Relaxed structures: CsBaF3

In CsBaF3, every Ba atom was replaced by Ge, Sr or Sn. Each began in the structure of CsBaF3, and the atoms and the lattice relaxed within its symmetry.

CsBaF3 (R3c), relaxed in r2SCAN:
{"group": "R3c", "cell": {"a": 7.092, "c": 17.121}, "sites": [["Ba", "6a", 0, 0, 0.2506], ["Cs", "6a", 0, 0, 0.4878], ["F", "18b", 0.0205, 0.4264, 0.012]]}

CsBaF3 (R3c), relaxed in r2SCAN+SOC:
{"group": "R3c", "cell": {"a": 7.092, "c": 17.116}, "sites": [["Ba", "6a", 0, 0, 0.2506], ["Cs", "6a", 0, 0, 0.4878], ["F", "18b", 0.0205, 0.4264, 0.012]]}

CsGeF3 (R3c), relaxed in r2SCAN:
{"group": "R3c", "cell": {"a": 7.03, "c": 15.358}, "sites": [["Cs", "6a", 0, 0, 0.0151], ["F", "18b", 0.0439, 0.2351, 0.332], ["Ge", "6a", 0, 0, 0.2633]]}

CsGeF3 (R3c), relaxed in PBEsol:
{"group": "R3c", "cell": {"a": 6.963, "c": 15.236}, "sites": [["Cs", "6a", 0, 0, 0.0146], ["F", "18b", 0.0484, 0.2417, 0.3324], ["Ge", "6a", 0, 0, 0.2626]]}

CsGeF3 (R3c), relaxed in r2SCAN+SOC:
{"group": "R3c", "cell": {"a": 7.031, "c": 15.354}, "sites": [["Cs", "6a", 0, 0, 0.0152], ["F", "18b", 0.0435, 0.2348, 0.332], ["Ge", "6a", 0, 0, 0.2633]]}

CsSnF3 (R3c), relaxed in r2SCAN:
{"group": "R3c", "cell": {"a": 7.168, "c": 15.711}, "sites": [["Cs", "6a", 0, 0, 0.0064], ["F", "18b", 0.0386, 0.2445, 0.337], ["Sn", "6a", 0, 0, 0.257]]}

CsSnF3 (R3c), relaxed in PBEsol:
{"group": "R3c", "cell": {"a": 7.043, "c": 15.552}, "sites": [["Cs", "6a", 0, 0, 0.0058], ["F", "18b", 0.0514, 0.2564, 0.3377], ["Sn", "6a", 0, 0, 0.2556]]}

CsSnF3 (R3c), relaxed in r2SCAN+SOC:
{"group": "R3c", "cell": {"a": 7.171, "c": 15.712}, "sites": [["Cs", "6a", 0, 0, 0.0065], ["F", "18b", 0.0377, 0.2439, 0.337], ["Sn", "6a", 0, 0, 0.257]]}

CsSrF3 (R3c), held on the lattice of CsBaF3, relaxed in r2SCAN:
{"group": "R3c", "cell": {"a": 7.09, "c": 17.14}, "sites": [["Cs", "6a", 0, 0, 0.0161], ["F", "18b", 0.1613, 0.34, 0.3345], ["Sr", "6a", 0, 0, 0.2549]]}

CsSrF3 (R3c), held on the lattice of CsBaF3, relaxed in PBEsol:
{"group": "R3c", "cell": {"a": 7.003, "c": 17.172}, "sites": [["Cs", "6a", 0, 0, 0.0239], ["F", "18b", 0.1622, 0.3438, 0.3319], ["Sr", "6a", 0, 0, 0.2547]]}

CsSrF3 (R3c), held on the lattice of CsBaF3, relaxed in r2SCAN+SOC:
{"group": "R3c", "cell": {"a": 7.091, "c": 17.12}, "sites": [["Cs", "6a", 0, 0, 0.0156], ["F", "18b", 0.1626, 0.3397, 0.3346], ["Sr", "6a", 0, 0, 0.2549]]}
